Relaxed structures: amorphous As48Ag5Se47

A learned potential made each cell by melting and quenching, and DFT then relaxed it at 0 K.

A cell of the glass, with its volume free (Ag5As47Se46), relaxed in r2SCAN+rVV10:
98
Lattice="13.8628 0 0 0 13.8628 0 0 0 13.8628" pbc="T T T"
Se 5.283 7.482 0.3
As 6.353 10.925 0.373
As 9.884 13.425 0.419
Se 13.313 2.184 0.665
Se 5.532 4.013 0.71
Se 0.63 12.519 0.732
As 5.202 13.053 0.775
Se 9.023 1.688 1.244
Se 1.139 6.002 1.314
As 8.214 6.474 1.365
As 12.975 7.322 1.484
Se 9.369 8.606 1.459
Se 2.423 9.34 1.498
Se 10.039 4.772 1.831
As 0.263 10.409 1.876
As 8.674 12.058 2.092
Se 5.907 9.893 2.54
As 3.592 12.27 2.513
As 4.191 4.145 2.75
As 6.762 13.567 2.66
Ag 0.03 3.482 2.834
As 0.432 13.686 2.843
As 12.011 5.508 2.909
Se 2.79 0.676 2.964
As 2.054 7.483 3.03
As 4.414 6.594 3.276
Se 10.285 13.076 3.634
As 9.296 1.394 3.716
Se 6.292 3.705 3.849
As 8.833 9.114 3.823
Se 0.509 11.583 4.042
As 5.563 11.831 3.968
Se 11.206 9.469 4.19
As 11.469 2.464 4.367
Se 8.481 6.871 4.722
Se 1.44 4.176 4.876
As 10.799 6.289 5.004
Ag 3.049 2.008 5.161
Se 3.429 9.639 5.224
As 5.53 8.502 5.726
As 4.239 6.351 5.793
Se 0.179 7.642 5.768
Se 10.443 4.077 5.877
As 8.374 11.434 6.027
Se 11.685 0.919 6.116
As 6.06 4.605 6.071
Se 7.775 1.107 6.225
As 0.627 13.581 6.36
As 11.548 9.636 6.585
As 0.062 3.538 6.767
Se 4.542 3.026 7.046
As 12.135 7.217 7.009
Se 2.853 12.724 7.102
As 2.24 10.415 7.187
As 6.168 11.651 7.189
Ag 2.117 6.797 7.439
As 9.166 13.39 7.381
Se 9.32 9.786 7.531
Se 1.403 1.649 7.563
As 6.112 9.268 7.992
Se 13.107 12.435 7.975
Ag 5.986 1.177 8.144
Se 0.671 4.881 8.656
As 7.265 4.014 9.003
As 3.894 9.723 8.96
Se 7.283 12.937 8.998
Se 6.74 6.216 9.2
As 9.928 1.843 9.402
Se 9.619 4.215 9.381
Se 2.917 7.794 9.759
As 12.363 1.98 9.903
As 2.654 3.277 9.863
As 0.519 13.186 9.901
As 13.059 8.067 9.972
Se 4.209 1.052 10.068
Se 10.728 7.58 10.275
Se 4.353 11.483 10.373
As 12.509 10.414 10.542
Se 0.924 11.064 10.938
Se 12.366 13.795 11.162
Se 6.672 8.909 11.357
Se 1.352 1.965 11.486
Se 12.099 3.856 11.475
Se 3.775 4.67 11.485
Se 7.059 3.035 11.58
As 9.14 1.744 11.784
As 6.324 6.636 12.046
Se 0.24 7.309 12.01
As 5.392 1.311 12.097
Se 8.486 13.347 12.241
As 10.454 8.254 12.59
As 0.285 3.652 12.835
As 4.828 9.522 12.804
Se 11.852 10.24 12.847
Se 8.523 5.864 12.928
As 3.819 2.98 13.21
As 12.145 6.479 13.164
Ag 10.813 2.916 13.604

A cell of the glass, with its volume free (Ag5As49Se48), relaxed in r2SCAN+rVV10:
102
Lattice="14.159 0 0 0 14.159 0 0 0 14.159" pbc="T T T"
As 7.044 5.265 0.015
Se 12.668 9.201 0.012
Se 10.7 2.199 0.137
Se 2.638 9.87 0.466
Ag 9.25 14.13 0.612
As 1.943 3.547 0.675
Se 13.245 12.871 0.849
Se 13.841 4.443 0.914
As 3.829 13.144 0.992
Se 4.755 1.264 1.124
Se 5.907 11.947 1.061
Se 9.005 5.802 1.336
As 4.379 9.211 2.002
As 11.491 1.745 2.283
As 13.004 9.706 2.343
As 11.511 13.378 2.461
Se 3.492 7.041 2.557
As 8.341 10.418 2.605
As 7.754 13.826 2.788
As 13.525 3.217 2.931
Se 0.645 8.201 2.971
As 5.942 1.361 3.249
Se 1.105 14.089 3.25
As 5.46 5.96 3.413
Se 7.678 8.27 3.391
Se 11.195 8.537 3.391
Se 4.107 3.99 3.465
As 9.547 2.489 3.632
Se 12.082 4.92 3.76
Se 3.643 10.601 3.848
As 6.734 11.827 3.812
As 10.323 10.673 4.012
As 1.301 10.155 4.199
As 13.325 12.977 4.177
Se 4.511 0.172 4.736
Se 9.08 0.394 4.735
As 10.954 3.515 5.422
As 1.351 0.793 5.552
Se 1.265 3.21 5.612
Se 13.054 0.622 5.774
Se 9.187 5.089 5.766
As 7.999 8.188 5.78
As 3.628 3.653 5.857
As 5.452 6.416 5.941
As 5.643 8.922 6.118
Se 7.721 11.922 6.108
As 9.35 10.192 6.233
Se 3.129 5.981 6.358
As 1.683 9.351 6.548
Se 2.321 11.667 6.834
As 10.532 6.804 6.912
Se 13.437 9.225 6.937
Ag 5.609 13.949 7.026
As 12.536 5.323 7.424
As 9.322 2.056 7.754
Se 9.892 13.897 8.241
As 6.862 1.922 8.307
Se 6.585 4.329 8.289
As 13.49 7.395 8.495
Se 5.421 8.841 8.52
Se 2.409 0.26 8.6
Se 13.162 2.112 8.626
Ag 9.716 9.616 8.888
As 3.136 3.466 8.96
Se 9.494 7.072 8.993
As 7.071 10.588 9.045
As 12.165 13.964 9.131
As 2.715 12.054 9.236
Se 5.977 12.709 9.298
As 1.097 4.743 9.443
As 1.625 7.181 9.47
As 12.063 4.059 9.563
Se 9.808 3.357 9.686
As 4.941 4.835 9.963
Se 11.283 11.247 10.039
Se 0.468 11.544 9.989
Se 12.384 7.84 10.549
As 2.915 1.589 10.558
As 6.248 1.271 10.724
Se 3.334 9.53 11.109
As 9.764 12.739 11.132
Se 11.521 0.285 11.396
As 0.593 1.9 11.451
Se 7.059 10.256 11.451
As 0.44 7.777 11.601
Se 5.7 3.442 11.723
As 7.605 7.841 11.652
As 0.454 4.374 11.78
As 1.153 10.175 11.859
Se 8.098 1.072 12.163
Se 8.468 4.898 12.261
Se 3.837 12.886 12.68
Se 9.642 8.332 12.844
Se 2.533 4.815 12.918
As 4.433 10.509 13.073
As 12.301 11.458 13.226
Ag 6.787 13.515 13.405
As 10.268 6.056 13.46
Se 6.053 7.408 13.489
Se 9.946 11.848 13.506
Ag 12.965 1.095 13.688
Se 1.416 1.415 13.74

A cell of the glass, with its volume free (Ag5As47Se46), relaxed in r2SCAN+rVV10:
98
Lattice="13.8158 0 0 0 13.8158 0 0 0 13.8158" pbc="T T T"
Se 8.306 7.954 0.07
Ag 7.048 13.191 0.058
As 8.263 4.069 0.18
As 10.709 4.254 0.229
Se 0.195 5.909 0.35
Se 9.579 13.606 0.471
As 13.752 11.443 0.568
Se 13.072 1.777 0.777
Se 3.342 6.267 0.99
Se 1.226 9.558 1.394
As 1.773 12.892 1.393
As 5.61 5.756 1.602
Ag 8.069 1.604 1.66
As 13.711 7.548 2.044
As 11.269 7.569 2.034
Se 8.991 10.675 2.021
Se 5.61 12.179 1.982
Se 5.475 2.082 2.392
As 2.479 4.467 2.404
As 10.525 3.165 2.463
Se 12.362 11.997 2.485
Se 6.364 7.571 2.95
Se 9.206 5.019 3.347
As 6.924 10.653 3.307
As 0.138 13.61 3.262
As 4.752 4.202 3.352
Se 12.548 4.06 3.513
As 10.56 9.54 3.479
As 2.932 7.833 4.047
Se 7.891 0.419 4.299
Se 1.965 5.658 4.483
Se 1.916 2.401 4.641
As 11.152 5.765 4.642
As 5.75 1.478 4.718
Se 11.338 0.694 4.808
Se 9.132 8.244 5.02
Se 4.309 13.377 4.977
As 5.157 7.231 5.063
Se 0.686 12.165 5.192
As 7.354 12.144 5.347
Ag 13.281 2.219 5.429
As 9.749 11.647 5.488
As 9.309 2.838 5.959
Se 1.932 8.574 6.119
Se 7.275 4.28 6.156
Se 5.616 9.285 6.261
As 3.397 10.424 6.459
As 3.223 2.865 6.58
As 0.857 0.045 6.816
As 10.503 4.788 6.905
As 9.712 9.66 6.946
Se 12.096 9.96 6.858
As 10.887 13.419 6.859
As 3.55 0.423 7.112
As 0.019 5.741 7.49
Se 12.562 3.689 7.552
Se 9.445 1.334 7.865
Se 4.755 5.942 8.19
Se 5.576 1.535 8.288
As 6.782 4.582 8.498
Se 1.826 2.763 8.581
Se 8.181 6.53 8.824
Se 12.139 6.855 8.792
Se 2.756 10.241 8.785
As 0.345 12.483 8.872
As 13.14 9.054 8.968
Se 7.033 12.076 8.98
As 1.677 5.119 9.362
As 2.706 12.477 9.77
As 6.964 0.486 9.86
Se 10.448 11.625 9.946
Se 12.986 0.534 9.953
Se 7.822 9.075 10.289
Se 4.783 6.776 10.4
As 11.072 9.297 10.428
Se 9.251 3.584 10.489
As 5.339 9.139 10.619
As 9.325 5.94 10.879
Se 1.171 7.806 10.922
Se 0.144 4.275 10.995
As 8.101 11.361 10.98
As 3.986 1.795 11.506
As 11.959 12.906 11.547
As 13.282 6.466 11.833
Se 5.479 13.669 11.787
Se 5.511 3.663 11.911
Se 2.362 11.756 12.016
As 7.703 2.601 12.119
As 10.146 0.715 12.181
As 7.507 6.072 12.63
As 11.821 2.519 12.661
Se 11.618 9.649 12.737
Se 5.061 8.745 12.933
Ag 2.387 9.074 12.87
As 1.072 0.631 13.404
As 10.637 7.541 13.501
Ag 4.547 11.253 13.6
Se 2.981 2.131 13.654

A cell of the glass, with its volume free (Ag5As49Se48), relaxed in r2SCAN+rVV10:
102
Lattice="14.0396 0 0 0 14.0396 0 0 0 14.0396" pbc="T T T"
As 13.811 7.658 0.033
As 1.038 2.525 0.328
As 6.307 4.155 0.568
Se 6.824 6.507 0.568
Se 12.221 3.894 0.671
As 11.797 6.277 0.83
Se 3.281 1.946 0.896
Se 6.062 9.637 0.91
As 4.689 7.614 0.975
Se 0.769 12.972 0.98
Se 9.717 8.552 1.418
Se 11.863 0.299 1.544
As 4.591 11.222 1.951
Ag 7.36 0.774 2.112
As 2.645 13.949 2.088
As 13.809 3.199 2.394
Se 3.639 4.952 2.509
As 10.357 10.69 2.481
Se 7.239 3.374 2.735
As 9.419 4.553 2.81
As 12.849 10.434 2.843
Se 6.355 12.541 2.944
As 13.218 12.944 3.012
As 9.971 0.709 3.055
As 0.635 5.482 3.106
Se 12.38 6.571 3.119
As 8.009 8.168 3.093
As 4.448 7.03 3.366
Se 2.515 8.539 3.421
Se 1.472 1.004 3.929
As 10.762 2.878 4.106
As 4.219 10.109 4.163
Ag 4.809 3.763 4.382
As 8.434 6.073 4.527
Se 9.263 9.816 4.484
As 2.837 12.131 4.522
Se 10.815 13.186 4.629
Ag 8.24 12.217 4.854
As 3.576 1.41 4.997
Se 0.715 4.476 5.316
As 12.433 10.29 5.285
Ag 5.014 13.294 5.276
As 10.437 6.977 5.624
Se 7.345 0.467 5.77
As 9.388 3.248 6.163
Se 13.598 8.325 6.182
As 2.615 5.549 6.313
As 13.593 12.178 6.399
Se 5.685 3.282 6.678
Se 1.923 11.77 6.693
Se 11.029 4.949 6.831
Se 2.399 1.662 7.028
As 12.727 1.998 7.218
As 1.684 8.815 7.314
As 7.92 9.533 7.284
Se 10.38 1.68 7.7
As 3.597 3.647 7.73
Se 9.349 11.469 7.671
Se 5.71 11.988 7.707
Se 9.392 7.662 7.757
As 7.679 13.332 7.879
Se 1.489 6.538 8.236
As 4.934 8.217 8.357
Ag 11.906 8.483 8.374
Se 5.766 5.981 8.531
Se 12.882 11.109 8.488
Se 13.316 0.284 8.848
Se 13.393 3.747 8.806
As 0.675 9.811 9.431
As 6.767 9.453 9.523
Se 5.434 1.039 9.569
Se 2.136 11.661 9.969
Se 3.387 8.128 10.283
As 13.825 2.027 10.396
As 5.02 12.835 10.428
Se 10.387 10.294 10.491
As 3.213 3.915 10.662
Se 11.783 7.139 10.778
As 7.295 3.872 10.933
As 6.13 6.1 10.917
Se 7.906 7.735 10.853
Se 2.108 1.743 10.971
Se 7.279 12.123 11.102
As 10.343 12.61 11.208
Se 10.388 1.821 11.503
As 5.21 2.534 11.455
As 0.019 7.212 11.644
Se 0.171 4.821 11.788
Se 4.447 9.43 11.929
Se 12.718 12.932 11.87
As 10.751 8.772 12.331
As 2.65 11.099 12.274
As 12.486 1.179 12.527
Se 3.935 13.093 12.706
Se 3.616 5.02 12.875
As 8.367 4.218 13.172
Se 7.167 0.925 13.425
Se 12.71 9.714 13.398
As 7.347 12.489 13.446
Se 9.744 12.251 13.534
As 9.319 1.983 13.677
As 1.443 4.911 13.823

A cell of the glass, with its volume free (Ag5As47Se46), relaxed in r2SCAN+rVV10:
98
Lattice="13.9359 0 0 0 13.9359 0 0 0 13.9359" pbc="T T T"
Se 6.662 2.384 0.047
As 1.91 6.991 0.308
As 9.2 8.453 0.374
Se 11.084 9.957 0.412
Se 8.02 12.256 0.609
Se 10.467 1.765 0.662
Se 6.267 6.076 0.742
Se 13.512 6.419 0.673
As 2.533 12.548 1.269
Ag 5.345 8.278 1.716
Se 4.731 13.406 1.797
As 10.309 6.996 2.069
Se 7.007 2.684 2.335
Ag 1.042 2.992 2.308
As 12.664 7.942 2.375
Ag 4.046 2.406 2.49
Se 2.81 7.547 2.558
As 1.444 0.339 2.698
As 7.261 5.204 2.666
Se 13.199 13.322 2.703
As 10.236 2.932 2.76
As 3.739 5.269 2.758
As 2.724 10.569 2.865
As 7.73 12.317 3.017
Se 6.513 10.208 3.376
Se 9.926 11.402 3.546
Se 12.565 3.016 3.633
Se 9.816 0.852 3.87
Se 9.093 7.574 4.046
Se 12.595 6.198 4.079
Se 0.895 10.44 4.21
Se 2.136 4.333 4.331
Se 5.514 5.61 4.316
As 4.593 11.247 4.434
As 12.219 0.751 4.514
Se 4.449 1.236 4.754
As 2.551 13.803 4.923
As 0.741 6.179 5.224
As 9.424 9.705 5.176
As 4.787 9.123 5.64
Se 0.949 1.52 5.683
Se 11.707 9.336 5.754
Se 6.868 12.303 6.525
As 6.836 3.28 6.562
Ag 1.436 11.506 6.603
Se 13.012 12.615 6.647
As 13.657 4.465 6.747
Se 10.11 4.031 6.772
Se 2.699 9.107 6.802
As 11.643 5.894 7.148
As 8.119 5.277 7.391
As 6.485 10.054 7.359
As 11.559 10.984 7.545
Se 4.648 3.344 7.583
Se 7.992 1.567 7.852
As 1.518 1.596 8.026
Se 13.916 8.093 7.991
As 6.074 0.144 8.066
Se 5.23 6.801 8.122
Se 2.645 13.353 8.21
Se 1.173 4.926 8.619
As 13.087 1.076 8.698
As 3.574 8.348 8.953
As 13.374 10.193 9.13
Se 4.983 10.325 9.246
As 4.513 4.894 9.427
As 10.535 8.07 9.371
As 11.649 5.812 9.642
As 8.516 11.701 9.597
Se 10.428 13.249 9.614
As 8.483 4.832 9.84
As 0.046 6.656 9.912
As 13.677 13.136 10.2
Se 6.689 13.159 10.2
Se 12.997 2.808 10.46
As 2.208 13.194 10.583
As 8.61 7.232 10.685
Se 2.893 1.569 10.916
Se 6.347 4.485 10.891
As 12.195 8.999 10.985
As 10.689 2.42 11.056
Ag 6.533 8.777 11.07
Se 8.45 10.608 11.673
As 10.616 0.083 11.92
Se 4.391 7.502 11.993
As 3.449 9.646 12.201
As 11.29 10.996 12.2
As 13.079 0.131 12.367
As 10.113 6.829 12.613
As 11.17 3.596 13.216
Se 13.451 11.809 13.18
As 2.598 1.52 13.301
Se 9.071 4.808 13.386
Se 1.453 9.216 13.536
Se 1.212 3.357 13.713
As 5.787 12.598 13.694
Se 5.227 10.227 13.792
Se 4.362 3.153 13.871

A cell of the glass, with its volume free (Ag5As49Se48), relaxed in r2SCAN+rVV10:
102
Lattice="14.0969 0 0 0 14.0969 0 0 0 14.0969" pbc="T T T"
As 0.168 3.481 0.082
As 9.472 5.126 0.061
Se 10.918 7.098 0.323
Se 8.978 10.256 0.323
Se 10.765 3.163 0.358
Se 12.877 10.48 0.501
Se 3.434 5.681 0.581
As 2.005 12.575 0.604
Se 3.868 1.871 0.899
Se 11.215 13.756 1
As 1.644 8.243 1.053
Se 6.674 12.737 1.161
Se 6.768 4.167 1.364
As 5.155 7.04 1.588
As 6.869 10.367 1.573
As 1.958 2.975 1.883
As 3.676 8.989 2.225
As 9.767 12.446 2.482
As 8.412 1.666 2.706
Se 3.161 12.135 2.657
As 10.605 2.934 2.784
As 13.992 8.024 2.837
Se 1.042 1.109 3.079
Se 0.06 5.624 3.123
Se 10.125 5.255 3.181
As 9.928 9.252 3.284
As 5.673 4.115 3.505
As 2.405 5.015 3.461
As 3.188 0.231 3.764
Se 11.307 11.177 3.845
Se 7.742 10.063 3.854
Se 9.627 0.112 4.13
Se 6.657 6.187 4.344
As 3.143 7.947 4.462
Se 7.077 2.486 4.568
Se 1.008 9.014 4.685
Se 5.996 12.603 5.184
Se 10.392 8.1 5.364
As 12.698 2.664 5.523
Se 2.24 3.85 5.613
As 10.277 5.121 5.601
Se 4.461 9.673 5.599
Se 2.423 13.336 5.875
Se 10.316 2.741 5.975
As 7.85 5.448 6.288
Se 13.117 0.494 6.405
As 0.762 5.525 6.545
As 7.993 12.677 6.544
As 8.341 7.882 6.668
Se 12.984 10.67 6.859
As 4.524 13.03 7.018
Ag 1.418 1.359 7.253
As 5.232 1.269 7.434
As 12.66 8.382 7.539
Se 7.595 0.751 7.563
As 13.582 3.713 7.63
Se 4.875 8.945 7.783
As 0.613 9.633 8.178
Se 7.722 11.162 8.435
Se 10.806 13.381 8.461
As 3.924 4.841 8.573
Se 11.792 4.918 8.57
Se 1.934 6.2 8.593
As 9.489 7.03 8.712
As 2.774 2.651 9.042
As 12.204 1.135 9.061
As 10.904 9.082 9.217
Se 7.316 3.703 9.311
As 4.003 10.634 9.376
As 4.488 1.012 9.829
Se 7.341 7.401 9.821
As 6.082 12.005 9.979
Se 14.008 13.778 10.008
Se 0.095 10.221 10.414
As 6.865 1.627 10.511
As 0.881 3.18 10.587
Ag 13.034 5.654 10.593
As 9.632 13.552 10.581
Se 4.373 5.461 10.822
As 6.876 5.308 11.039
Se 4.173 8.819 10.995
Ag 1.964 11.78 11.075
Se 11.868 8.18 11.246
Se 10.826 1.342 11.256
Ag 1.597 8.299 11.417
As 1.242 0.924 11.542
As 7.145 10.592 11.723
Se 9.785 5.212 11.751
Se 10.638 11.57 11.841
As 9.824 7.624 12.327
As 1.915 4.265 12.543
Se 0.513 6.225 12.477
Se 6.991 1.979 12.861
Se 3.634 12.383 12.877
As 5.178 9.784 13.031
Ag 5.279 0.166 13.103
As 8.215 12.286 13.294
As 12.314 12.481 13.346
Se 13.801 1.31 13.431
Se 6.304 7.608 13.644
As 4.949 3.794 13.895
As 1.077 10.343 13.902
